Relaxed surfaces of Ba3S20Al12 (Pm)

Miller indices refer to the conventional cell with roughly a = 5.9 Å, b = 14.8 Å, c = 18.6 Å, beta = 90.1°. A slab's termination, or an adsorbate's site, needn't be the most stable one. Unless it was free, the lattice is the bulk crystal's, which may come from another functional.

A (001) slab (48 Al, 12 Ba and 80 S atoms), relaxed in RPBE with the first 98 atoms held:
140
Lattice="12.1502 0 0 0 15.1657 0 0 0 34.9521" pbc="T T F"
Al 0.754 5.72 11.306
Al 6.829 5.72 11.306
Al 0.754 9.445 11.306
Al 6.829 9.445 11.306
S 3.193 1.723 11.394
S 9.268 1.723 11.394
S 3.193 13.442 11.394
S 9.268 13.442 11.394
S 3.012 5.714 11.535
S 9.087 5.714 11.535
S 3.012 9.452 11.535
S 9.087 9.452 11.535
Al 3.677 3.708 12.277
Al 9.752 3.708 12.277
Al 3.677 11.458 12.277
Al 9.752 11.458 12.277
Ba 0.022 0 12.445
Ba 6.097 0 12.445
S 6.021 3.827 12.418
S 12.097 3.827 12.418
S 0.075 7.583 12.415
S 6.15 7.583 12.415
S 6.021 11.339 12.418
S 12.097 11.339 12.418
Ba 2.957 7.583 14.222
Ba 9.032 7.583 14.222
S 3.078 0 14.447
S 9.153 0 14.447
S 3.001 3.727 14.523
S 9.076 3.727 14.523
S 3.001 11.439 14.523
S 9.076 11.439 14.523
Al 0.664 3.818 14.633
Al 6.739 3.818 14.633
Al 0.664 11.348 14.633
Al 6.739 11.348 14.633
S 6.057 1.814 15.381
S 12.133 1.814 15.381
S 6.057 13.351 15.381
S 12.133 13.351 15.381
Al 3.793 1.805 15.569
Al 9.868 1.805 15.569
S 0.198 5.787 15.587
S 6.273 5.787 15.587
S 0.198 9.378 15.587
S 6.273 9.378 15.587
Al 3.793 13.361 15.569
Al 9.868 13.361 15.569
S 3.238 1.709 17.772
S 9.313 1.709 17.772
Al 0.763 5.729 17.776
Al 6.839 5.729 17.776
Al 0.763 9.437 17.776
Al 6.839 9.437 17.776
S 3.238 13.456 17.772
S 9.313 13.456 17.772
S 3.013 5.664 18.089
S 9.088 5.664 18.089
S 3.013 9.502 18.089
S 9.088 9.502 18.089
Ba 0.31 0 18.47
Ba 6.385 0 18.47
Al 3.702 3.657 18.797
Al 9.777 3.657 18.797
S 6.035 3.793 18.809
S 12.11 3.793 18.809
S 6.035 11.373 18.809
S 12.11 11.373 18.809
Al 3.702 11.509 18.797
Al 9.777 11.509 18.797
S 0.08 7.583 18.885
S 6.155 7.583 18.885
Ba 2.921 7.583 20.725
Ba 8.996 7.583 20.725
S 3.005 3.374 20.97
S 9.08 3.374 20.97
Al 0.688 3.68 21.026
Al 6.763 3.68 21.026
Al 0.688 11.486 21.026
Al 6.763 11.486 21.026
S 3.005 11.792 20.97
S 9.08 11.792 20.97
S 6.067 1.637 21.615
S 12.142 1.637 21.615
S 6.067 13.528 21.615
S 12.142 13.528 21.615
Al 3.791 1.349 21.948
Al 9.867 1.349 21.948
S 0.272 5.693 21.935
S 6.347 5.693 21.935
S 0.272 9.473 21.935
S 6.347 9.473 21.935
Al 3.791 13.817 21.948
Al 9.867 13.817 21.948
Al 0.828 5.704 24.128
Al 6.904 5.704 24.128
Al 0.828 9.462 24.128
Al 6.904 9.462 24.128
S 3.122 3.073 7.778
S 3.122 12.092 7.778
S 8.966 3.656 7.862
S 8.966 11.51 7.862
Al 1.208 3.476 8.711
Al 6.934 3.6 8.737
Al 6.934 11.566 8.737
Al 1.208 11.69 8.711
S 12.042 1.73 9.022
Ba 3.475 7.583 8.994
S 12.042 13.436 9.022
Al 3.863 1.346 9.138
S 0.486 5.578 9.064
S 0.486 9.588 9.064
Al 3.863 13.82 9.138
S 6.162 1.631 9.173
S 6.092 5.626 9.172
S 6.092 9.54 9.172
S 6.162 13.534 9.173
Al 10.042 2.575 9.433
Al 10.042 12.591 9.433
S 9.198 5.648 24.045
S 9.198 9.518 24.045
Al 10.36 3.724 24.065
Al 10.36 11.442 24.065
S 3.355 1.744 24.21
S 9.474 1.657 24.215
S 3.111 5.78 24.224
S 3.111 9.385 24.224
S 3.355 13.422 24.21
S 9.474 13.508 24.215
Ba 0.425 0 24.309
Ba 6.516 0 24.281
Al 4.073 3.854 24.473
Al 4.073 11.312 24.473
S 6.145 3.838 25.226
S 0.196 7.583 25.223
S 6.145 11.328 25.226
S 0.047 3.888 25.29
S 6.479 7.583 25.333
S 0.047 11.277 25.29
Ba 9.527 7.583 26.302

A (001) slab (48 Al, 12 Ba and 80 S atoms), relaxed in RPBE with the first 115 atoms held:
140
Lattice="12.1502 0 0 0 15.1657 0 0 0 34.9521" pbc="T T F"
S 3.122 3.073 6.528
S 3.122 12.092 6.528
S 8.966 3.656 6.612
S 8.966 11.51 6.612
Al 1.208 3.476 7.461
Al 6.934 3.6 7.487
Al 6.934 11.566 7.487
Al 1.208 11.69 7.461
Ba 3.475 7.583 7.744
S 12.042 1.73 7.772
S 0.486 5.578 7.814
S 0.486 9.588 7.814
S 12.042 13.436 7.772
Al 3.863 1.346 7.888
S 6.162 1.631 7.923
S 6.092 5.626 7.922
S 6.092 9.54 7.922
S 6.162 13.534 7.923
Al 3.863 13.82 7.888
Al 10.042 2.575 8.183
Al 10.042 12.591 8.183
S 3.193 1.723 10.144
S 9.268 1.723 10.144
Al 0.754 5.72 10.056
Al 6.829 5.72 10.056
Al 0.754 9.445 10.056
Al 6.829 9.445 10.056
S 3.193 13.442 10.144
S 9.268 13.442 10.144
S 3.012 5.714 10.285
S 9.087 5.714 10.285
S 3.012 9.452 10.285
S 9.087 9.452 10.285
Al 3.677 3.708 11.027
Al 9.752 3.708 11.027
Al 3.677 11.458 11.027
Al 9.752 11.458 11.027
Ba 0.022 0 11.195
Ba 6.097 0 11.195
S 6.021 3.827 11.168
S 12.097 3.827 11.168
S 0.075 7.583 11.165
S 6.15 7.583 11.165
S 6.021 11.339 11.168
S 12.097 11.339 11.168
Ba 2.957 7.583 12.972
Ba 9.032 7.583 12.972
S 3.078 0 13.197
S 9.153 0 13.197
S 3.001 3.727 13.273
S 9.076 3.727 13.273
S 3.001 11.439 13.273
S 9.076 11.439 13.273
Al 0.664 3.818 13.383
Al 6.739 3.818 13.383
Al 0.664 11.348 13.383
Al 6.739 11.348 13.383
S 6.057 1.814 14.131
S 12.133 1.814 14.131
S 6.057 13.351 14.131
S 12.133 13.351 14.131
Al 3.793 1.805 14.319
Al 9.868 1.805 14.319
S 0.198 5.787 14.337
S 6.273 5.787 14.337
S 0.198 9.378 14.337
S 6.273 9.378 14.337
Al 3.793 13.361 14.319
Al 9.868 13.361 14.319
S 3.238 1.709 16.522
S 9.313 1.709 16.522
Al 0.763 5.729 16.526
Al 6.839 5.729 16.526
Al 0.763 9.437 16.526
Al 6.839 9.437 16.526
S 3.238 13.456 16.522
S 9.313 13.456 16.522
S 3.013 5.664 16.839
S 9.088 5.664 16.839
S 3.013 9.502 16.839
S 9.088 9.502 16.839
Ba 0.31 0 17.22
Ba 6.385 0 17.22
Al 3.702 3.657 17.547
Al 9.777 3.657 17.547
Al 3.702 11.509 17.547
Al 9.777 11.509 17.547
S 6.035 3.793 17.559
S 12.11 3.793 17.559
S 0.08 7.583 17.635
S 6.155 7.583 17.635
S 6.035 11.373 17.559
S 12.11 11.373 17.559
Ba 2.921 7.583 19.475
Ba 8.996 7.583 19.475
S 3.005 3.374 19.72
S 9.08 3.374 19.72
S 3.005 11.792 19.72
S 9.08 11.792 19.72
Al 0.688 3.68 19.776
Al 6.763 3.68 19.776
Al 0.688 11.486 19.776
Al 6.763 11.486 19.776
S 6.067 1.637 20.365
S 12.142 1.637 20.365
S 6.067 13.528 20.365
S 12.142 13.528 20.365
Al 3.791 1.349 20.698
Al 9.867 1.349 20.698
S 0.272 5.693 20.685
S 6.347 5.693 20.685
S 0.272 9.473 20.685
S 6.347 9.473 20.685
Al 3.791 13.817 20.698
Al 9.867 13.817 20.698
Al 10.49 3.716 22.725
S 9.279 5.617 22.75
S 9.279 9.549 22.75
Al 10.49 11.45 22.725
Al 0.993 5.63 22.905
Al 6.995 5.634 22.879
S 3.251 5.749 22.934
S 3.251 9.417 22.934
Al 0.993 9.535 22.905
Al 6.995 9.531 22.879
Ba 6.582 0 23.033
S 3.405 1.725 22.968
S 9.54 1.665 22.966
S 3.405 13.441 22.968
S 9.54 13.5 22.966
Ba 0.413 0 23.072
Al 4.18 3.81 23.213
Al 4.18 11.356 23.213
S 0.365 7.583 23.932
S 6.242 3.779 23.991
S 0.138 3.851 24.04
S 6.613 7.583 24.04
S 0.138 11.315 24.04
S 6.242 11.386 23.991
Ba 9.675 7.583 24.971

A (001) slab with N added as an adsorbate (48 Al, 12 Ba, 1 N and 80 S atoms), relaxed in RPBE with the first 119 atoms held:
141
Lattice="12.1502 0 0 0 15.1657 0 0 0 34.9521" pbc="T T F"
Ba 9.527 7.583 7.4
S 0.047 3.888 8.412
S 6.479 7.583 8.37
S 0.047 11.277 8.412
S 6.145 3.838 8.476
S 0.196 7.583 8.479
S 6.145 11.328 8.476
Al 4.073 3.854 9.229
Al 4.073 11.312 9.229
Ba 0.425 0 9.393
Ba 6.516 0 9.421
S 3.355 1.744 9.492
S 9.474 1.657 9.488
S 3.111 5.78 9.478
S 3.111 9.385 9.478
S 3.355 13.422 9.492
S 9.474 13.508 9.488
Al 10.36 3.724 9.637
Al 0.828 5.704 9.574
Al 6.904 5.704 9.574
Al 0.828 9.462 9.574
Al 6.904 9.462 9.574
Al 10.36 11.442 9.637
S 9.198 5.648 9.657
S 9.198 9.518 9.657
Al 3.791 1.349 11.754
Al 9.867 1.349 11.754
S 0.272 5.693 11.767
S 6.347 5.693 11.767
S 0.272 9.473 11.767
S 6.347 9.473 11.767
Al 3.791 13.817 11.754
Al 9.867 13.817 11.754
S 6.067 1.637 12.087
S 12.142 1.637 12.087
S 6.067 13.528 12.087
S 12.142 13.528 12.087
S 3.005 3.374 12.732
S 9.08 3.374 12.732
Al 0.688 3.68 12.677
Al 6.763 3.68 12.677
Al 0.688 11.486 12.677
Al 6.763 11.486 12.677
S 3.005 11.792 12.732
S 9.08 11.792 12.732
Ba 2.921 7.583 12.977
Ba 8.996 7.583 12.977
S 0.08 7.583 14.818
S 6.155 7.583 14.818
Al 3.702 3.657 14.905
Al 9.777 3.657 14.905
S 6.035 3.793 14.893
S 12.11 3.793 14.893
S 6.035 11.373 14.893
S 12.11 11.373 14.893
Al 3.702 11.509 14.905
Al 9.777 11.509 14.905
Ba 0.31 0 15.232
Ba 6.385 0 15.232
S 3.013 5.664 15.613
S 9.088 5.664 15.613
S 3.013 9.502 15.613
S 9.088 9.502 15.613
S 3.238 1.709 15.93
S 9.313 1.709 15.93
Al 0.763 5.729 15.926
Al 6.839 5.729 15.926
Al 0.763 9.437 15.926
Al 6.839 9.437 15.926
S 3.238 13.456 15.93
S 9.313 13.456 15.93
Al 3.793 1.805 18.134
Al 9.868 1.805 18.134
S 0.198 5.787 18.115
S 6.273 5.787 18.115
S 0.198 9.378 18.115
S 6.273 9.378 18.115
Al 3.793 13.361 18.134
Al 9.868 13.361 18.134
S 6.057 1.814 18.321
S 12.133 1.814 18.321
S 6.057 13.351 18.321
S 12.133 13.351 18.321
Al 0.664 3.818 19.069
Al 6.739 3.818 19.069
Al 0.664 11.348 19.069
Al 6.739 11.348 19.069
S 3.001 3.727 19.179
S 9.076 3.727 19.179
S 3.001 11.439 19.179
S 9.076 11.439 19.179
S 3.078 0 19.255
S 9.153 0 19.255
Ba 2.957 7.583 19.48
Ba 9.032 7.583 19.48
Ba 0.022 0 21.257
Ba 6.097 0 21.257
S 6.021 3.827 21.284
S 12.097 3.827 21.284
S 0.075 7.583 21.288
S 6.15 7.583 21.288
S 6.021 11.339 21.284
S 12.097 11.339 21.284
Al 3.677 3.708 21.426
Al 9.752 3.708 21.426
Al 3.677 11.458 21.426
Al 9.752 11.458 21.426
S 3.012 5.714 22.167
S 9.087 5.714 22.167
S 3.012 9.452 22.167
S 9.087 9.452 22.167
S 3.193 1.723 22.308
S 9.268 1.723 22.308
S 3.193 13.442 22.308
S 9.268 13.442 22.308
Al 0.754 5.72 22.396
Al 6.829 5.72 22.396
Al 0.754 9.445 22.396
Al 6.829 9.445 22.396
Al 9.996 2.455 24.357
Al 9.996 12.71 24.357
S 6.092 1.696 24.53
S 6.154 5.684 24.541
S 6.154 9.481 24.541
S 6.092 13.469 24.53
S 0.28 5.656 24.583
S 0.28 9.509 24.583
Al 3.754 1.562 24.656
S 12.057 1.776 24.698
S 12.057 13.39 24.698
Al 3.754 13.604 24.656
Ba 3.451 7.583 24.765
Al 1.109 3.619 25.008
Al 6.922 3.624 24.96
Al 1.109 11.547 25.008
Al 6.922 11.542 24.96
N 3.142 0 25.18
S 3.127 3.541 25.753
S 3.127 11.625 25.753
S 8.96 3.639 25.854
S 8.96 11.526 25.854

A (001) slab with N added as an adsorbate (48 Al, 12 Ba, 1 N and 80 S atoms), relaxed in RPBE with the first 115 atoms held:
141
Lattice="12.1502 0 0 0 15.1657 0 0 0 34.9521" pbc="T T F"
S 3.122 3.073 6.528
S 3.122 12.092 6.528
S 8.966 3.656 6.612
S 8.966 11.51 6.612
Al 1.208 3.476 7.461
Al 6.934 3.6 7.487
Al 6.934 11.566 7.487
Al 1.208 11.69 7.461
Ba 3.475 7.583 7.744
S 12.042 1.73 7.772
S 0.486 5.578 7.814
S 0.486 9.588 7.814
S 12.042 13.436 7.772
Al 3.863 1.346 7.888
S 6.162 1.631 7.923
S 6.092 5.626 7.922
S 6.092 9.54 7.922
S 6.162 13.534 7.923
Al 3.863 13.82 7.888
Al 10.042 2.575 8.183
Al 10.042 12.591 8.183
S 3.193 1.723 10.144
S 9.268 1.723 10.144
Al 0.754 5.72 10.056
Al 6.829 5.72 10.056
Al 0.754 9.445 10.056
Al 6.829 9.445 10.056
S 3.193 13.442 10.144
S 9.268 13.442 10.144
S 3.012 5.714 10.285
S 9.087 5.714 10.285
S 3.012 9.452 10.285
S 9.087 9.452 10.285
Al 3.677 3.708 11.027
Al 9.752 3.708 11.027
Al 3.677 11.458 11.027
Al 9.752 11.458 11.027
Ba 0.022 0 11.195
Ba 6.097 0 11.195
S 6.021 3.827 11.168
S 12.097 3.827 11.168
S 0.075 7.583 11.165
S 6.15 7.583 11.165
S 6.021 11.339 11.168
S 12.097 11.339 11.168
Ba 2.957 7.583 12.972
Ba 9.032 7.583 12.972
S 3.078 0 13.197
S 9.153 0 13.197
S 3.001 3.727 13.273
S 9.076 3.727 13.273
S 3.001 11.439 13.273
S 9.076 11.439 13.273
Al 0.664 3.818 13.383
Al 6.739 3.818 13.383
Al 0.664 11.348 13.383
Al 6.739 11.348 13.383
S 6.057 1.814 14.131
S 12.133 1.814 14.131
S 6.057 13.351 14.131
S 12.133 13.351 14.131
Al 3.793 1.805 14.319
Al 9.868 1.805 14.319
S 0.198 5.787 14.337
S 6.273 5.787 14.337
S 0.198 9.378 14.337
S 6.273 9.378 14.337
Al 3.793 13.361 14.319
Al 9.868 13.361 14.319
S 3.238 1.709 16.522
S 9.313 1.709 16.522
Al 0.763 5.729 16.526
Al 6.839 5.729 16.526
Al 0.763 9.437 16.526
Al 6.839 9.437 16.526
S 3.238 13.456 16.522
S 9.313 13.456 16.522
S 3.013 5.664 16.839
S 9.088 5.664 16.839
S 3.013 9.502 16.839
S 9.088 9.502 16.839
Ba 0.31 0 17.22
Ba 6.385 0 17.22
Al 3.702 3.657 17.547
Al 9.777 3.657 17.547
Al 3.702 11.509 17.547
Al 9.777 11.509 17.547
S 6.035 3.793 17.559
S 12.11 3.793 17.559
S 0.08 7.583 17.635
S 6.155 7.583 17.635
S 6.035 11.373 17.559
S 12.11 11.373 17.559
Ba 2.921 7.583 19.475
Ba 8.996 7.583 19.475
S 3.005 3.374 19.72
S 9.08 3.374 19.72
S 3.005 11.792 19.72
S 9.08 11.792 19.72
Al 0.688 3.68 19.776
Al 6.763 3.68 19.776
Al 0.688 11.486 19.776
Al 6.763 11.486 19.776
S 6.067 1.637 20.365
S 12.142 1.637 20.365
S 6.067 13.528 20.365
S 12.142 13.528 20.365
Al 3.791 1.349 20.698
Al 9.867 1.349 20.698
S 0.272 5.693 20.685
S 6.347 5.693 20.685
S 0.272 9.473 20.685
S 6.347 9.473 20.685
Al 3.791 13.817 20.698
Al 9.867 13.817 20.698
S 9.783 5.835 22.107
S 3.194 1.673 22.93
S 9.486 1.683 22.945
S 3.202 9.446 22.946
Al 6.914 9.49 22.918
Al 0.949 9.586 22.893
Al 6.85 5.502 22.954
Al 0.687 5.725 23.002
S 9.225 9.557 22.982
S 3.409 13.454 22.973
S 9.45 13.499 22.971
Ba 6.437 0.178 23.087
Ba 0.411 15.006 23.08
Al 9.98 3.863 23.237
S 2.965 5.703 23.176
Al 4.162 11.363 23.23
Al 10.265 11.452 23.221
Al 3.882 3.765 23.319
N 8.617 5.102 23.359
S 5.947 3.655 24.036
S 6.498 7.533 23.999
S 0.299 7.747 24.032
S 6.204 11.359 24.028
S 0.174 11.499 23.961
S 11.878 4.132 24.371
Ba 9.581 7.077 24.834

A (001) slab with N added as an adsorbate (48 Al, 12 Ba, 1 N and 80 S atoms), relaxed in RPBE with the first 119 atoms held:
141
Lattice="12.1502 0 0 0 15.1657 0 0 0 34.9521" pbc="T T F"
Ba 9.527 7.583 7.4
S 0.047 3.888 8.412
S 6.479 7.583 8.37
S 0.047 11.277 8.412
S 6.145 3.838 8.476
S 0.196 7.583 8.479
S 6.145 11.328 8.476
Al 4.073 3.854 9.229
Al 4.073 11.312 9.229
Ba 0.425 0 9.393
Ba 6.516 0 9.421
S 3.355 1.744 9.492
S 9.474 1.657 9.488
S 3.111 5.78 9.478
S 3.111 9.385 9.478
S 3.355 13.422 9.492
S 9.474 13.508 9.488
Al 10.36 3.724 9.637
Al 0.828 5.704 9.574
Al 6.904 5.704 9.574
Al 0.828 9.462 9.574
Al 6.904 9.462 9.574
Al 10.36 11.442 9.637
S 9.198 5.648 9.657
S 9.198 9.518 9.657
Al 3.791 1.349 11.754
Al 9.867 1.349 11.754
S 0.272 5.693 11.767
S 6.347 5.693 11.767
S 0.272 9.473 11.767
S 6.347 9.473 11.767
Al 3.791 13.817 11.754
Al 9.867 13.817 11.754
S 6.067 1.637 12.087
S 12.142 1.637 12.087
S 6.067 13.528 12.087
S 12.142 13.528 12.087
S 3.005 3.374 12.732
S 9.08 3.374 12.732
Al 0.688 3.68 12.677
Al 6.763 3.68 12.677
Al 0.688 11.486 12.677
Al 6.763 11.486 12.677
S 3.005 11.792 12.732
S 9.08 11.792 12.732
Ba 2.921 7.583 12.977
Ba 8.996 7.583 12.977
S 0.08 7.583 14.818
S 6.155 7.583 14.818
Al 3.702 3.657 14.905
Al 9.777 3.657 14.905
S 6.035 3.793 14.893
S 12.11 3.793 14.893
S 6.035 11.373 14.893
S 12.11 11.373 14.893
Al 3.702 11.509 14.905
Al 9.777 11.509 14.905
Ba 0.31 0 15.232
Ba 6.385 0 15.232
S 3.013 5.664 15.613
S 9.088 5.664 15.613
S 3.013 9.502 15.613
S 9.088 9.502 15.613
S 3.238 1.709 15.93
S 9.313 1.709 15.93
Al 0.763 5.729 15.926
Al 6.839 5.729 15.926
Al 0.763 9.437 15.926
Al 6.839 9.437 15.926
S 3.238 13.456 15.93
S 9.313 13.456 15.93
Al 3.793 1.805 18.134
Al 9.868 1.805 18.134
S 0.198 5.787 18.115
S 6.273 5.787 18.115
S 0.198 9.378 18.115
S 6.273 9.378 18.115
Al 3.793 13.361 18.134
Al 9.868 13.361 18.134
S 6.057 1.814 18.321
S 12.133 1.814 18.321
S 6.057 13.351 18.321
S 12.133 13.351 18.321
Al 0.664 3.818 19.069
Al 6.739 3.818 19.069
Al 0.664 11.348 19.069
Al 6.739 11.348 19.069
S 3.001 3.727 19.179
S 9.076 3.727 19.179
S 3.001 11.439 19.179
S 9.076 11.439 19.179
S 3.078 0 19.255
S 9.153 0 19.255
Ba 2.957 7.583 19.48
Ba 9.032 7.583 19.48
Ba 0.022 0 21.257
Ba 6.097 0 21.257
S 6.021 3.827 21.284
S 12.097 3.827 21.284
S 0.075 7.583 21.288
S 6.15 7.583 21.288
S 6.021 11.339 21.284
S 12.097 11.339 21.284
Al 3.677 3.708 21.426
Al 9.752 3.708 21.426
Al 3.677 11.458 21.426
Al 9.752 11.458 21.426
S 3.012 5.714 22.167
S 9.087 5.714 22.167
S 3.012 9.452 22.167
S 9.087 9.452 22.167
S 3.193 1.723 22.308
S 9.268 1.723 22.308
S 3.193 13.442 22.308
S 9.268 13.442 22.308
Al 0.754 5.72 22.396
Al 6.829 5.72 22.396
Al 0.754 9.445 22.396
Al 6.829 9.445 22.396
N 3.226 3.003 23.555
Al 10.51 2.748 24.056
Al 10.202 12.309 24.103
Al 4.024 12.834 24.332
S 0.272 1.693 24.513
S 0.406 5.428 24.55
S 6.015 9.681 24.49
Al 1.688 3.463 24.631
S 6.111 5.295 24.56
S 0.374 9.439 24.635
S 6.071 13.544 24.636
Al 4.515 3.352 24.846
S 12.092 13.372 24.767
Ba 3.047 7.133 25.043
Al 1.045 11.524 25.024
Al 7.065 11.578 24.981
Al 7.451 3.504 25.164
S 6.081 1.828 25.282
S 9.478 3.634 25.854
S 9.015 11.667 25.908
S 3.043 11.757 25.962
S 3.083 4.191 26.348

A (110) slab (48 Al, 12 Ba and 80 S atoms), relaxed in r2SCAN with the first 48 atoms held:
140
Lattice="15.9216 0 0 -0.0069 18.5989 0 0 0 26.0334" pbc="T T F"
S 14.129 7.317 11.246
S 14.195 13.459 11.239
S 14.171 1.104 11.267
S 6.317 5.104 11.32
S 6.328 11.269 11.314
S 6.262 17.533 11.281
Al 13.678 5.11 11.627
Al 13.686 11.273 11.633
S 15.845 4.213 11.744
S 15.854 10.352 11.752
Al 14.036 17.535 11.85
Al 6.11 1.086 11.851
S 8.197 2.056 11.883
Al 6.118 7.26 11.863
S 8.207 8.213 11.887
Al 6.101 13.412 11.876
S 8.168 14.435 11.889
S 0.183 16.531 11.884
Al 15.796 2.046 12.444
Al 15.781 8.176 12.434
Al 7.99 4.257 12.502
Al 7.996 10.417 12.512
Al 15.814 14.304 12.462
Al 7.883 16.633 12.484
S 1.949 1.312 12.592
S 10.103 4.883 12.641
S 1.946 7.456 12.599
S 10.095 11.079 12.643
S 1.97 13.567 12.632
S 9.953 17.399 12.626
Ba 3.573 4.127 13.39
Ba 3.565 10.283 13.404
Ba 11.511 14.377 13.437
Ba 3.561 16.427 13.407
Ba 11.491 1.783 13.499
Ba 11.491 8.016 13.492
S 13.085 4.885 13.834
S 13.086 11.08 13.839
S 5.301 1.313 13.932
S 5.294 7.458 13.939
S 5.25 13.568 13.944
S 13.196 17.4 13.923
S 14.99 2.058 14.6
S 14.977 8.216 14.595
S 15 14.437 14.622
S 7.057 16.534 14.634
S 7.351 4.216 14.715
S 7.335 10.355 14.713
S 15.307 17.344 8.238
S 7.523 1.271 8.28
Ba 14.296 1.673 8.301
S 15.032 4.853 8.31
S 7.584 7.402 8.262
Ba 14.214 7.939 8.322
S 15.014 11.096 8.338
S 7.418 13.545 8.274
Ba 6.668 4.314 8.418
Ba 6.641 10.44 8.429
Ba 14.168 14.307 8.409
Ba 6.319 16.562 8.449
S 1.342 2.152 8.95
S 1.304 8.335 8.944
S 1.349 14.527 8.985
S 9.364 16.409 8.996
S 9.743 4.041 9.079
S 9.717 10.201 9.084
Al 0.853 4.277 9.53
Al 0.827 10.463 9.534
Al 9.138 1.929 9.567
Al 9.178 8.078 9.582
Al 9.039 14.244 9.554
Al 0.997 16.666 9.55
S 2.879 5.194 9.896
S 2.881 11.346 9.891
S 11.065 13.372 9.922
S 3 17.619 9.919
S 11.111 0.962 9.969
S 11.177 7.19 9.995
Al 2.693 1.175 10.438
Al 2.65 7.343 10.432
Al 2.654 13.479 10.459
Al 10.692 17.421 10.472
S 4.688 2.242 10.613
Al 11.16 4.995 10.585
S 4.683 8.37 10.596
Al 11.132 11.197 10.578
S 4.66 14.558 10.644
S 12.64 16.328 10.651
Al 14.848 4.317 15.143
Al 14.829 10.465 15.149
S 8.976 13.351 15.116
Al 7.072 1.982 15.195
S 0.921 5.165 15.187
S 9.036 7.209 15.227
Al 7.092 8.113 15.189
S 0.906 11.32 15.187
Al 7.047 14.282 15.185
Al 14.979 16.667 15.178
S 0.995 17.614 15.165
S 8.998 1.022 15.263
Al 11.819 5.058 15.975
Al 11.826 11.238 15.959
Al 0.736 1.017 16.063
Al 4.282 1.075 16.125
S 2.517 2.323 16.079
Al 9.165 5.131 16.116
Al 0.711 7.18 16.071
S 2.518 8.459 16.09
Al 9.167 11.325 16.091
Al 0.713 13.314 16.106
S 2.504 14.614 16.117
S 10.444 16.277 16.105
Al 8.698 17.605 16.136
Al 4.313 7.259 16.157
Al 4.281 13.381 16.152
Al 12.196 17.534 16.152
S 11.939 13.408 16.543
S 11.918 1.069 16.642
S 4.207 5.125 16.628
S 11.903 7.237 16.572
S 4.208 11.255 16.649
S 4.004 17.54 16.578
Al 13.893 1.945 16.93
Al 13.868 8.078 16.928
Al 6.25 10.501 16.944
Al 13.893 14.242 16.936
Al 6.224 4.339 16.956
Al 5.96 16.676 16.969
S 13.658 4.181 17.11
S 13.64 10.323 17.108
S 6.026 2.068 17.209
S 6.074 8.227 17.223
S 6.009 14.413 17.22
S 13.933 16.527 17.205
S 15.558 1.097 17.975
S 8.01 4.951 18.013
S 15.548 7.272 17.988
S 8.009 11.185 17.995
S 15.541 13.386 18.012
S 7.595 17.564 18.036
